Relaxed structures from a DFT study of an O vacancy near the interface of amorphous Al2O3 on amorphous SiO2

They can include metastable forms and reference structures, such as a clean host or a free molecule. Learned potentials proposed many of the starting structures, and made any amorphous part.

A periodic cell (Al52O147Si35), relaxed in r2SCAN:
234
Lattice="11 0 0 0 11 0 0 0 24.3453" pbc="T T T"
Al 5.264 1.054 0.11
Al 2.415 2.985 0.129
Si 7.066 7.447 0.188
O 4.119 8.783 0.16
O 3.075 6.117 0.282
O 0.951 2.046 0.371
Si 8.798 5.173 0.368
O 3.953 2.181 0.514
Al 5.926 4.791 0.521
O 2.399 10.481 0.659
Al 0.858 0.321 0.792
Al 10.443 2.874 0.857
O 7.57 4.35 1.111
O 6.015 6.544 1.109
O 9.395 1.605 1.246
Al 9.77 7.736 1.185
O 8.033 8.325 1.214
O 2.011 8.127 1.568
O 5.168 0.245 1.71
O 9.363 6.031 1.678
Al 4.174 9.774 1.742
O 2.497 3.733 1.802
Al 2.479 6.437 1.858
O 5.318 4.087 2
Al 4.037 2.945 2.171
O 10.828 3.689 2.421
O 10.625 8.361 2.521
O 5.51 8.652 2.508
O 0.577 10.894 2.524
Al 8.476 1.281 2.636
Al 5.378 6.872 2.82
Al 7.264 9.096 2.843
Al 1.451 9.34 2.779
O 7.496 10.832 2.818
Al 6.913 4.085 2.971
Al 9.823 4.976 3.021
O 1.2 5.855 2.973
O 7.006 2.267 3.07
Al 1.408 3.805 3.247
O 3.68 6.553 3.196
O 3.143 9.998 3.171
Al 5.873 0.888 3.263
O 4.353 2.048 3.648
Al 0.217 7.203 3.711
O 8.459 4.304 3.82
O 6.21 5.643 3.822
Al 0.319 0.869 3.969
O 9.613 1.41 4.014
O 1.548 2.108 3.952
O 10.078 6.109 4.331
O 1.337 8.393 4.28
O 2.661 4.199 4.436
Al 3.827 10.356 4.746
O 5.558 10.777 4.654
Al 2.993 5.887 4.793
Al 3.092 2.445 5
Al 7.553 8.153 5.251
O 0.455 10.809 5.423
Al 9.409 2.369 5.509
O 10.745 3.534 5.48
Al 9.062 5.179 5.528
O 3.043 0.673 5.617
Al 6.103 5.899 5.67
O 3.396 8.957 5.718
O 7.871 6.457 5.8
O 4.325 5.677 5.852
O 5.865 7.715 5.87
O 8.169 9.781 5.944
Al 1.536 8.476 6.042
O 1.93 6.683 6.131
Al 6.685 10.874 6.129
O 8.416 3.635 6.249
O 10.636 8.48 6.342
O 6.807 1.538 6.409
Al 9.894 10.256 6.434
Al 1.706 0.226 6.647
O 9.673 1.109 6.681
O 3.449 3.035 6.692
O 6.066 4.48 6.888
O 10.163 5.633 6.912
Al 4.66 8.559 6.852
Al 7.061 3.056 7.162
Al 10.862 4.037 7.163
O 5.769 9.89 7.218
Al 4.34 4.529 7.29
Al 10.209 7.254 7.549
O 1.735 9.66 7.486
O 1.287 1.509 7.738
O 1.473 4.307 7.751
Al 1.942 5.991 7.825
O 10.116 10.431 8.23
Al 2.472 2.869 8.289
Al 10.54 1.251 8.355
O 10.067 3.025 8.414
O 3.607 5.867 8.364
O 0.677 7.039 8.536
O 4.055 8.778 8.533
O 8.948 7.975 8.575
O 8.31 5.346 8.823
O 7.215 2.988 8.96
O 4.235 3.577 8.976
Al 5.784 9.54 8.983
Al 2.502 9.423 9.078
Al 8.99 9.609 9.286
O 7.39 10.305 9.342
Al 8.843 3.836 9.434
Al 7.8 6.862 9.351
O 6.29 7.834 9.552
O 5.136 0.076 9.704
Al 5.782 3.569 9.877
O 1.932 2.753 9.987
O 2.523 10.896 10.023
O 10.909 0.982 10.202
Al 3.753 5.35 10.194
O 1.849 5.46 10.263
Al 0.812 6.897 10.321
O 5.62 5.224 10.439
O 1.989 8.258 10.392
Al 6.738 0.623 10.487
Al 1.641 1.247 10.861
O 8.364 1.227 10.873
O 9.786 4.061 10.908
O 9.562 9.839 10.892
O 7.857 6.771 11.12
O 4.089 6.897 11.143
Al 4.113 10.847 11.135
Si 9.705 0.395 11.216
O 5.902 2.373 11.184
Al 5.951 6.939 11.205
O 10.408 7.228 11.207
Al 1.562 3.955 11.339
Si 3.034 8.007 11.69
O 3.368 4.129 11.758
O 5.9 10.905 11.942
O 3.774 9.357 11.954
O 3.161 1.001 12.102
Si 9.119 7.06 12.143
O 0.983 2.353 12.244
O 7.608 3.96 12.249
Si 9.194 4.258 12.402
O 10.196 0.622 12.739
Si 6.456 2.945 12.652
O 0.939 4.951 12.658
O 2.092 7.361 12.817
O 6.093 7.747 12.772
O 9.294 5.728 13.039
O 8.662 8.224 13.167
Si 10.807 2.001 13.345
O 9.752 3.188 13.45
O 5.354 3.851 13.419
Si 3.747 4.006 13.354
Si 6.163 0.222 13.51
O 6.919 1.672 13.545
Si 1.692 5.979 13.612
Si 3.3 1.087 13.739
Si 7.155 8.388 13.794
O 3.161 2.665 14.079
O 3.104 5.287 14.118
O 6.964 9.991 14.13
O 4.718 0.468 14.198
O 2.182 0.187 14.472
O 0.715 6.434 14.795
O 0.194 1.731 14.88
O 7.083 7.69 15.255
Si 1.101 0.616 15.602
O 0.255 10.369 16.141
Si 10.98 6.521 16.21
O 9.786 5.441 16.423
O 10.34 7.991 16.447
O 1.871 1.286 16.833
Si 6.865 7.813 16.842
O 5.393 7.233 17.201
O 1.107 6.254 17.326
Si 10.682 9.346 17.251
O 7.067 9.394 17.295
O 8.154 1.174 17.593
O 7.8 6.725 17.595
O 1.592 3.695 17.744
Si 8.837 5.503 17.745
O 8.178 4.001 17.915
O 3.162 8.216 17.859
O 9.427 9.967 18.035
Si 7.942 10.573 18.055
Si 1.816 2.165 18.163
O 3.409 5.597 18.233
Si 4.201 7.027 18.24
Si 1.835 5.198 18.281
O 0.712 9.016 18.439
Si 7.999 2.516 18.566
O 3.229 2.009 18.942
Si 2.22 8.953 18.937
O 9.75 5.989 19
O 2.747 10.446 19.144
O 0.69 1.555 19.193
O 6.505 2.282 19.187
O 7.249 10.756 19.524
O 9.036 2.461 19.843
O 1.143 5.253 19.759
O 4.701 7.196 19.791
Si 3.309 0.723 19.928
Si 6.327 0.959 20.128
O 4.822 0.44 20.282
Si 10.679 5.729 20.299
O 2.332 8.099 20.313
Si 0.729 1.271 20.807
Si 3.68 7.53 21.011
O 9.782 4.688 21.145
O 2.3 1.013 21.191
Si 9.601 3.113 21.229
O 10.815 0.053 21.337
O 10.942 6.897 21.355
O 0.095 2.555 21.547
O 6.7 1.364 21.61
O 4.342 8.729 21.877
O 3.391 6.272 21.964
O 9.794 8.94 22.304
O 8.622 2.798 22.474
Si 10.957 7.85 22.642
Si 10.014 10.494 22.647
O 8.593 0.207 22.911
Si 7.679 1.537 22.855
O 1.45 8.422 22.913
O 2.509 4.049 23.157
Si 5.047 9.229 23.209
Si 3.493 5.319 23.265
O 5.15 10.798 23.292
O 5.037 4.823 23.435
O 6.433 8.406 23.445
O 7.953 6.264 23.823
O 10.838 10.53 24.029
O 10.5 7.234 24.073
O 6.771 1.847 24.15
O 9.953 4.227 24.225
Al 2.313 8.849 24.308

A periodic cell (Al52O147Si35, charge +1, net moment 1 μB), relaxed in r2SCAN:
234
Lattice="11 0 0 0 11 0 0 0 24.3453" pbc="T T T"
Al 5.357 1.035 0.122
Al 2.492 2.929 0.14
Al 2.373 8.394 0.056
O 2.859 6.376 0.216
Si 7.121 7.459 0.302
O 1.042 1.967 0.356
Si 8.899 5.195 0.425
O 4.177 8.72 0.395
O 4.068 2.181 0.514
Al 5.996 4.853 0.583
O 2.35 10.303 0.589
Al 0.849 0.23 0.72
Al 10.51 2.824 0.819
O 7.648 4.382 1.145
O 9.452 1.535 1.156
O 6.047 6.575 1.206
Al 9.848 7.794 1.306
O 8.079 8.313 1.353
Al 3.815 10.085 1.566
O 5.152 0.215 1.735
O 9.549 6.059 1.68
O 1.769 7.997 1.698
O 2.628 3.728 1.773
Al 2.354 6.324 1.948
O 5.433 4.133 2.072
Al 4.165 2.978 2.176
O 10.917 3.532 2.391
Al 8.507 1.266 2.537
O 0.614 10.864 2.479
O 10.424 8.574 2.742
O 7.507 10.83 2.813
Al 5.411 6.744 2.942
Al 7.391 9.1 2.927
Al 1.31 9.239 2.877
Al 7.126 4.113 2.991
Al 10.31 5.119 2.994
O 1.163 5.541 2.969
O 7.09 2.276 3.078
O 5.821 8.416 3.099
Al 1.511 3.688 3.201
O 3.657 6.442 3.2
O 3.086 9.886 3.153
Al 5.918 0.891 3.258
O 4.418 2.02 3.628
O 8.757 4.369 3.694
Al 0.321 0.886 3.885
O 9.604 1.366 3.935
O 1.655 2.003 3.9
O 6.354 5.585 3.942
O 10.159 6.257 4.338
Al 10.468 7.927 4.393
O 2.749 4.074 4.451
O 1.156 8.491 4.502
Al 3.876 10.268 4.673
O 5.535 10.851 4.66
Al 3.021 5.752 4.807
Al 3.164 2.339 4.991
Al 9.386 2.41 5.35
O 10.83 3.403 5.366
Al 9.136 5.171 5.353
O 0.28 10.884 5.39
O 3.008 0.518 5.588
O 3.622 8.781 5.616
O 4.411 5.711 5.829
Al 6.225 5.936 5.768
O 8.014 6.414 5.92
Al 7.882 8.228 5.879
O 9.751 8.554 5.875
Al 1.969 8.306 6.016
O 7.909 10.066 6.016
O 8.353 3.656 6.063
Al 6.452 0.056 6.211
O 1.987 6.571 6.196
O 6.135 7.698 6.29
Al 9.669 10.45 6.3
Al 1.597 0.135 6.554
O 6.523 1.693 6.582
O 9.509 1.244 6.656
O 3.538 2.958 6.688
O 10.265 5.463 6.772
Al 4.744 8.517 6.929
Al 10.984 3.897 7.021
O 6.118 4.622 7.055
Al 7.099 3.169 7.161
Al 4.35 4.55 7.282
O 1.697 9.502 7.348
O 5.576 10.016 7.263
O 1.26 1.445 7.661
O 1.544 4.212 7.687
Al 1.852 5.912 7.943
Al 9.791 6.66 7.906
O 10.076 10.441 8.07
Al 2.528 2.784 8.245
Al 10.5 1.267 8.279
O 10.112 3.068 8.356
O 3.573 5.871 8.356
O 8.709 8.031 8.415
O 3.99 8.744 8.538
O 0.438 6.909 8.552
O 8.657 5.609 8.857
O 7.346 3.237 8.964
O 4.26 3.603 8.979
Al 2.429 9.385 9.027
Al 5.693 9.619 9.007
Al 8.919 9.663 9.138
O 7.321 10.368 9.282
Al 8.967 3.924 9.401
Al 7.654 6.962 9.423
O 5.058 0.125 9.724
O 6.189 7.931 9.651
Al 5.828 3.631 9.848
O 1.932 2.703 9.928
O 2.439 10.851 9.972
O 10.848 0.982 10.114
Al 3.743 5.32 10.149
O 1.786 5.432 10.146
Al 0.719 6.857 10.34
O 1.915 8.2 10.312
O 5.644 5.291 10.387
Al 6.681 0.637 10.502
O 9.523 9.825 10.744
Al 1.582 1.217 10.81
O 8.319 1.213 10.857
O 9.833 4.106 10.899
Si 9.662 0.369 11.139
O 5.914 2.39 11.115
Al 4.046 10.829 11.132
O 4.012 6.848 11.159
O 7.763 6.76 11.155
O 10.298 7.234 11.178
Al 1.522 3.925 11.267
Al 5.855 6.977 11.276
Si 2.946 7.979 11.638
O 3.333 4.134 11.675
O 3.708 9.316 11.891
O 5.845 10.903 11.94
O 3.091 0.974 12.075
O 0.932 2.337 12.176
O 7.613 3.962 12.178
Si 9.046 7.062 12.163
Si 9.196 4.26 12.389
Si 6.45 2.962 12.598
O 0.902 4.953 12.569
O 10.189 0.571 12.654
O 1.959 7.361 12.739
O 6.021 7.772 12.831
O 9.259 5.725 13.043
O 8.598 8.241 13.162
Si 10.771 1.953 13.291
O 5.33 3.883 13.32
Si 3.719 4.027 13.277
O 9.723 3.15 13.401
Si 6.126 0.247 13.503
O 6.89 1.694 13.501
Si 1.628 5.969 13.564
Si 3.258 1.105 13.712
Si 7.106 8.417 13.832
O 3.127 2.693 14.001
O 3.071 5.315 14.022
O 6.929 10.026 14.136
O 4.682 0.511 14.176
O 2.163 0.204 14.466
O 0.141 1.681 14.825
O 0.665 6.389 14.765
O 7.068 7.731 15.289
Si 1.078 0.623 15.6
Si 10.982 6.528 16.212
O 0.282 10.362 16.164
O 10.341 8.001 16.429
O 9.802 5.444 16.467
O 1.831 1.353 16.801
Si 6.873 7.852 16.885
O 1.151 6.305 17.291
O 5.401 7.294 17.257
Si 10.688 9.34 17.267
O 7.081 9.431 17.331
O 8.15 1.201 17.612
O 7.806 6.744 17.604
O 1.698 3.77 17.683
Si 8.852 5.537 17.79
O 3.198 8.323 17.931
O 8.208 4.031 17.992
O 9.445 9.992 18.041
Si 1.866 2.242 18.127
Si 7.963 10.603 18.09
Si 1.864 5.26 18.273
O 3.426 5.694 18.296
Si 4.219 7.119 18.308
O 0.702 8.975 18.457
Si 8.01 2.53 18.605
O 3.297 2.022 18.859
O 9.769 6.089 19.018
Si 2.199 9.004 18.994
O 0.741 1.727 19.201
O 6.52 2.302 19.24
O 2.619 10.526 19.221
O 7.296 10.787 19.572
O 1.129 5.258 19.729
Si 3.328 0.787 19.91
O 9.05 2.408 19.871
O 4.716 7.282 19.863
O 4.83 0.401 20.223
Si 6.329 0.965 20.158
Si 10.682 5.737 20.31
O 2.335 8.151 20.369
Si 0.794 1.385 20.802
O 9.727 4.686 21.076
Si 3.66 7.537 21.07
O 2.377 1.202 21.185
Si 9.59 3.118 21.236
O 10.947 0.096 21.263
O 10.991 6.793 21.465
O 0.085 2.595 21.602
O 6.604 1.364 21.676
O 3.344 6.214 21.929
O 4.315 8.614 22.086
O 9.903 8.958 22.118
O 8.586 2.825 22.468
Si 10.082 10.503 22.512
Si 10.997 7.879 22.643
O 8.644 0.205 22.71
Si 7.713 1.512 22.822
O 1.508 8.369 22.938
O 2.469 4.1 23.265
Si 3.409 5.394 23.31
Si 5.04 9.172 23.377
O 5.06 10.746 23.391
O 4.941 4.947 23.616
O 6.48 8.445 23.587
O 7.996 6.285 23.916
O 10.807 10.523 23.942
O 10.472 7.432 24.116
O 6.896 1.733 24.201
O 10.009 4.219 24.23

A periodic cell (Al52O147Si35, charge +2), relaxed in r2SCAN:
234
Lattice="11 0 0 0 11 0 0 0 24.3453" pbc="T T T"
Al 2.377 8.187 0.131
Al 5.445 0.986 0.157
Al 2.545 2.869 0.196
Si 7.086 7.338 0.228
O 2.879 6.29 0.272
O 4.176 8.638 0.398
O 1.119 1.896 0.507
Si 8.941 5.104 0.497
O 4.089 2.066 0.588
Al 6.045 4.758 0.615
Al 0.829 0.153 0.831
Al 10.58 2.763 0.916
O 2.322 10.147 0.887
O 7.696 4.302 1.221
O 6.072 6.494 1.249
O 8.012 8.303 1.163
O 9.586 1.419 1.262
Al 9.738 7.751 1.379
Al 3.947 10.012 1.569
O 5.289 0.103 1.741
O 9.631 6 1.732
O 1.629 7.797 1.733
O 2.669 3.714 1.831
Al 2.416 6.172 2.033
O 5.481 3.99 2.071
Al 4.19 2.884 2.243
O 10.977 3.557 2.457
Al 8.565 1.155 2.603
O 0.549 10.586 2.558
Al 1.681 9.2 2.815
Al 7.738 8.961 2.887
O 7.608 10.697 2.908
Al 7.119 3.963 3.049
Al 5.532 6.613 3.037
O 7.133 2.134 3.126
Al 10.297 5.057 3.135
O 9.531 8.482 3.053
O 3.742 6.398 3.224
O 3.385 9.621 3.208
Al 5.97 0.712 3.317
Al 1.551 3.562 3.303
O 1.335 5.465 3.294
O 6.363 8.08 3.448
O 4.468 1.838 3.632
O 8.722 4.371 3.733
O 1.676 1.812 3.835
Al 0.346 0.678 3.931
O 9.687 1.283 3.969
O 6.245 5.316 4.05
O 1.147 8.364 4.261
O 2.854 3.868 4.503
O 10.142 6.194 4.459
Al 10.431 7.877 4.482
O 5.598 10.571 4.657
Al 2.773 5.667 4.769
Al 3.172 2.035 4.919
Al 3.988 9.865 4.884
Al 9.499 2.267 5.415
O 10.91 3.301 5.439
Al 8.952 5.207 5.411
O 0.39 10.77 5.448
O 3.069 0.248 5.556
Al 6.078 5.713 5.843
O 3.476 8.457 5.843
O 4.183 5.603 5.896
O 7.778 6.489 5.868
O 8.197 9.581 5.867
O 8.385 3.506 6.023
Al 1.481 8.24 6.048
Al 6.736 10.655 6.038
O 10.53 8.433 6.144
O 1.73 6.479 6.2
O 6.707 1.292 6.439
Al 9.86 10.16 6.413
Al 1.691 0.029 6.618
O 3.415 2.573 6.647
O 9.557 1.027 6.665
O 5.958 4.117 6.702
Al 7.341 8.068 6.744
Al 4.223 4.121 6.9
O 9.962 5.388 6.931
Al 7.122 2.831 6.989
Al 10.869 3.897 7.067
O 6.061 9.41 7.073
O 5.878 6.99 7.168
Al 4.23 7.665 7.321
O 1.627 9.451 7.457
O 1.512 4.19 7.602
O 1.23 1.331 7.694
Al 1.692 5.916 8.001
Al 2.376 2.716 8.186
Al 9.571 6.532 8.19
O 10.036 10.3 8.213
Al 10.469 1.145 8.29
O 3.377 6.446 8.345
O 8.417 7.954 8.297
O 10.033 2.958 8.375
O 3.972 9.005 8.521
O 4.048 3.797 8.71
O 0.237 6.783 8.714
O 7.234 3.061 8.771
Al 5.649 9.693 8.798
O 8.386 5.498 9.094
Al 2.357 9.363 9.087
O 7.292 10.463 9.138
Al 8.791 9.554 9.21
O 5.061 0.283 9.513
Al 5.691 3.643 9.474
Al 8.841 3.735 9.495
Al 6.991 6.574 9.578
O 6.054 8.166 9.745
O 5.655 5.363 9.803
O 1.929 2.673 9.893
O 1.854 5.399 9.898
Al 3.764 5.528 9.956
O 2.424 10.833 10.028
O 10.882 0.935 10.14
Al 6.704 0.784 10.258
O 1.866 8.129 10.414
Al 0.609 6.693 10.52
O 8.362 1.434 10.616
Al 1.583 1.234 10.836
O 10.06 4.167 10.798
O 9.264 9.938 10.84
O 5.807 2.557 10.881
O 10.049 7.337 11.009
Al 4.101 10.924 10.964
Si 9.598 0.477 11.098
Al 1.538 4.011 11.098
O 4.098 6.84 11.248
O 7.41 6.968 11.293
O 3.334 4.223 11.513
Al 5.685 7.902 11.481
O 4.051 9.236 11.529
Si 3.006 8.017 11.618
O 7.743 3.979 11.687
O 5.946 0.059 11.769
O 3.119 0.953 12.039
O 0.989 5.583 12.127
Si 8.853 7.187 12.085
O 0.976 2.51 12.178
Si 9.258 4.367 12.216
Si 6.456 3.184 12.278
O 10.099 0.773 12.61
O 9.165 5.808 12.887
O 5.437 4.221 12.999
O 2.218 7.709 12.981
Si 3.807 4.164 13.08
O 5.977 8.326 13.106
O 8.623 8.338 13.187
Si 6.258 0.458 13.334
O 6.872 1.973 13.256
Si 10.771 2.106 13.255
O 9.753 3.343 13.335
Si 1.685 6.229 13.482
Si 3.391 1.19 13.654
O 3.402 2.794 13.85
O 3.004 5.343 13.858
O 4.811 0.54 14.048
Si 7.253 8.777 13.963
O 7.241 10.423 14.059
O 2.276 0.389 14.476
O 0.628 6.387 14.663
O 0.18 1.798 14.766
O 7.216 8.095 15.408
Si 1.124 0.752 15.566
O 0.344 10.453 16.064
Si 0.003 6.602 16.154
O 10.418 8.1 16.343
O 9.805 5.558 16.475
O 1.804 1.461 16.813
Si 6.923 8.033 16.991
O 1.199 6.364 17.198
Si 10.742 9.447 17.184
O 5.459 7.411 17.287
O 7.056 9.588 17.503
O 8.168 1.342 17.644
O 1.728 3.85 17.709
O 7.865 6.898 17.652
Si 8.887 5.664 17.826
O 9.489 10.119 17.93
O 8.233 4.164 18.049
O 3.235 8.406 17.951
Si 8.027 10.751 18.143
Si 1.891 2.323 18.153
Si 1.903 5.358 18.236
O 3.468 5.774 18.226
Si 4.254 7.198 18.312
O 0.736 9.079 18.39
Si 8.039 2.657 18.653
O 3.331 2.054 18.846
O 9.82 6.197 19.048
Si 2.204 9.056 19.006
O 0.779 1.827 19.242
O 6.564 2.424 19.325
O 2.64 10.56 19.308
O 1.193 5.415 19.706
O 7.439 10.942 19.66
Si 3.378 0.842 19.924
O 9.103 2.487 19.889
O 4.693 7.298 19.891
O 4.893 0.464 20.198
Si 6.383 1.06 20.207
Si 10.741 5.824 20.328
O 2.283 8.135 20.349
Si 0.848 1.435 20.828
O 9.833 4.724 21.074
Si 3.607 7.538 21.076
O 0.035 0.1 21.221
O 2.44 1.29 21.203
Si 9.631 3.171 21.266
O 0.004 6.828 21.543
O 0.089 2.579 21.684
O 6.59 1.401 21.755
O 3.361 6.221 21.989
O 4.205 8.678 22.062
O 9.93 9.01 22.139
O 8.565 2.931 22.465
Si 10.158 10.561 22.484
O 8.75 0.322 22.694
Si 10.99 7.923 22.712
Si 7.758 1.579 22.838
O 1.523 8.343 23.022
O 2.528 4.032 23.307
Si 3.454 5.338 23.333
Si 5.018 9.091 23.349
O 6.378 8.206 23.452
O 5.132 10.659 23.471
O 4.986 4.902 23.646
O 8.023 6.149 23.945
O 10.924 10.573 23.89
O 6.968 1.733 24.248
O 10.432 7.527 24.196
O 10.057 4.13 24.308

A periodic cell (Al52O147Si35, charge +2), relaxed in r2SCAN:
234
Lattice="11 0 0 0 11 0 0 0 24.3453" pbc="T T T"
Al 2.706 2.937 0.13
Al 2.318 8.484 0.054
Si 7.043 7.379 0.164
O 1.165 2.032 0.285
Al 5.865 3.731 0.275
Si 8.765 5.136 0.322
O 3.031 6.589 0.329
O 4.099 8.985 0.282
Al 10.725 2.981 0.768
O 2.201 10.445 0.799
Al 0.635 0.408 0.899
O 8.137 8.431 0.897
O 7.579 4.28 1.048
Al 9.808 7.753 1.073
O 9.851 1.568 1.306
O 6.15 6.917 1.405
Al 3.809 10.315 1.466
O 5.19 0.376 1.618
O 9.413 6.061 1.583
O 1.71 8.098 1.745
O 2.782 3.389 1.855
O 5.496 3.853 2.018
Al 2.705 6.635 2.076
O 0.137 3.841 2.298
Al 8.662 1.258 2.537
Al 8.053 9.088 2.593
O 7.686 10.779 2.631
O 9.82 8.541 2.717
O 0.599 10.912 2.677
Al 1.607 9.47 2.849
Al 4.174 3.29 2.888
Al 7.109 4.04 2.877
Al 10.072 5.088 2.886
O 7.198 2.189 3.018
Al 5.858 6.849 3.1
O 3.313 9.963 3.131
Al 5.999 0.846 3.205
Al 1.665 3.781 3.205
O 1.825 5.641 3.251
O 4.045 6.805 3.279
O 8.714 4.307 3.627
O 7.108 8.102 3.727
O 4.524 1.859 3.819
O 9.627 1.379 4.003
O 6.302 5.358 3.958
Al 0.343 0.956 4.072
O 1.629 2.16 4.112
O 10.314 6.152 4.221
O 3.251 3.986 4.272
Al 10.496 7.869 4.253
O 1.14 8.558 4.332
O 5.658 10.71 4.561
Al 3.112 5.813 4.653
Al 3.976 10.284 4.736
Al 3.227 2.233 5.118
Al 9.181 5.083 5.334
Al 9.286 2.346 5.442
O 10.674 3.427 5.418
O 0.288 10.865 5.478
O 3.013 0.458 5.643
Al 7.74 8.132 5.559
O 9.673 8.503 5.637
O 3.608 8.759 5.562
Al 6.217 5.801 5.782
O 7.996 6.33 5.751
O 4.365 5.698 5.857
Al 1.931 8.316 5.907
O 7.892 9.964 5.924
O 8.244 3.623 6.036
O 1.954 6.586 6.092
O 6.094 7.581 6.247
Al 6.484 10.968 6.178
Al 9.632 10.335 6.287
O 6.482 1.619 6.52
Al 1.595 0.086 6.642
O 9.425 1.145 6.689
O 3.461 2.96 6.724
O 10.227 5.466 6.773
Al 4.71 8.405 6.899
Al 10.908 3.88 7.08
O 6.047 4.548 7.084
Al 7.024 3.092 7.163
O 5.535 9.936 7.177
Al 4.281 4.557 7.309
O 1.688 9.427 7.322
O 1.216 1.429 7.679
O 1.484 4.212 7.686
Al 1.806 5.931 7.817
Al 9.766 6.591 7.984
O 10.067 10.333 8.05
Al 10.45 1.189 8.291
Al 2.462 2.79 8.293
O 3.488 5.869 8.347
O 10.034 2.999 8.357
O 8.712 7.952 8.455
O 3.974 8.695 8.502
O 0.43 6.857 8.552
O 8.599 5.518 8.858
Al 5.668 9.579 8.948
O 7.271 3.157 8.956
O 4.176 3.599 8.99
Al 2.418 9.322 9.016
Al 8.883 9.594 9.131
O 7.295 10.346 9.195
Al 8.895 3.835 9.439
Al 7.608 6.898 9.414
O 6.167 7.904 9.624
O 5.03 0.082 9.674
Al 5.761 3.603 9.845
O 2.413 10.811 9.932
O 1.871 2.663 9.952
O 10.814 0.906 10.108
Al 3.672 5.294 10.159
O 1.756 5.374 10.22
O 5.603 5.272 10.348
Al 0.716 6.802 10.349
O 1.896 8.158 10.293
Al 6.651 0.608 10.445
O 9.442 9.782 10.747
Al 1.548 1.159 10.815
O 8.29 1.192 10.794
O 9.836 4.049 10.892
Si 9.609 0.324 11.132
O 5.858 2.355 11.097
O 7.724 6.712 11.144
O 3.99 6.821 11.149
O 10.264 7.172 11.141
Al 4.032 10.796 11.106
Al 1.49 3.872 11.311
Al 5.824 6.954 11.261
Si 2.921 7.947 11.624
O 3.32 4.088 11.68
O 3.674 9.289 11.871
O 5.83 10.869 11.891
O 3.059 0.929 12.054
O 7.6 3.91 12.097
Si 9.019 7.014 12.14
O 0.891 2.264 12.188
Si 9.178 4.212 12.374
Si 6.43 2.933 12.565
O 0.879 4.863 12.642
O 10.113 0.529 12.651
O 1.915 7.299 12.687
O 5.997 7.761 12.805
O 9.23 5.678 13.023
O 8.584 8.197 13.137
Si 10.719 1.899 13.296
O 5.337 3.871 13.305
Si 3.723 4.005 13.276
O 9.671 3.099 13.399
Si 6.116 0.217 13.456
O 6.879 1.664 13.458
Si 1.623 5.929 13.565
Si 3.246 1.078 13.693
Si 7.093 8.398 13.799
O 3.134 2.666 13.989
O 3.08 5.3 14.015
O 4.673 0.472 14.13
O 6.935 10.009 14.086
O 2.16 0.201 14.482
O 0.679 6.419 14.75
O 0.098 1.634 14.827
O 7.045 7.728 15.262
Si 1.062 0.606 15.606
Si 0.002 6.517 16.197
O 0.294 10.324 16.157
O 9.81 5.438 16.403
O 10.355 7.978 16.459
O 1.772 1.345 16.83
Si 6.88 7.871 16.856
O 1.181 6.257 17.257
O 5.418 7.319 17.265
Si 10.701 9.325 17.275
O 7.103 9.455 17.286
O 8.187 1.217 17.589
O 7.827 6.77 17.566
Si 8.858 5.549 17.718
O 1.67 3.733 17.792
O 8.189 4.057 17.913
O 3.202 8.311 17.937
O 9.461 9.995 18.045
Si 7.985 10.616 18.053
Si 1.838 2.19 18.18
Si 1.901 5.253 18.275
O 3.465 5.678 18.276
Si 4.238 7.116 18.31
Si 8.037 2.566 18.547
O 0.71 8.983 18.477
O 3.284 1.966 18.878
O 9.801 6.08 18.936
Si 2.204 8.965 19.016
O 6.558 2.326 19.21
O 0.75 1.613 19.275
O 2.66 10.46 19.341
O 7.308 10.802 19.536
O 1.19 5.357 19.739
O 9.113 2.528 19.798
O 4.735 7.285 19.87
Si 3.341 0.765 19.962
Si 6.358 0.987 20.112
Si 10.727 5.855 20.236
O 4.862 0.45 20.273
O 2.317 8.049 20.351
Si 0.823 1.382 20.896
Si 9.667 3.247 21.146
O 9.839 4.814 21.085
Si 3.688 7.588 21.071
O 2.413 1.21 21.251
O 10.961 7.031 21.291
O 10.995 0.15 21.54
O 6.698 1.395 21.626
O 0.118 2.665 21.579
O 4.204 8.857 21.954
O 3.514 6.352 22.088
O 8.599 3.004 22.346
O 9.809 9.027 22.298
Si 0.006 7.948 22.592
Si 7.779 1.698 22.735
Si 10.064 10.55 22.731
O 1.488 8.531 22.916
O 8.702 0.412 22.953
Si 5.05 9.193 23.248
O 5.464 10.713 23.32
O 6.276 8.166 23.364
O 2.517 4.322 23.5
Si 3.575 5.526 23.469
O 5.088 5.028 23.781
O 7.973 6.244 23.796
O 10.64 7.276 24.033
O 6.87 2.113 24.085
O 9.961 4.215 24.199
O 10.713 10.421 24.204
Al 5.46 1.064 24.315
O 4.38 2.405 24.303
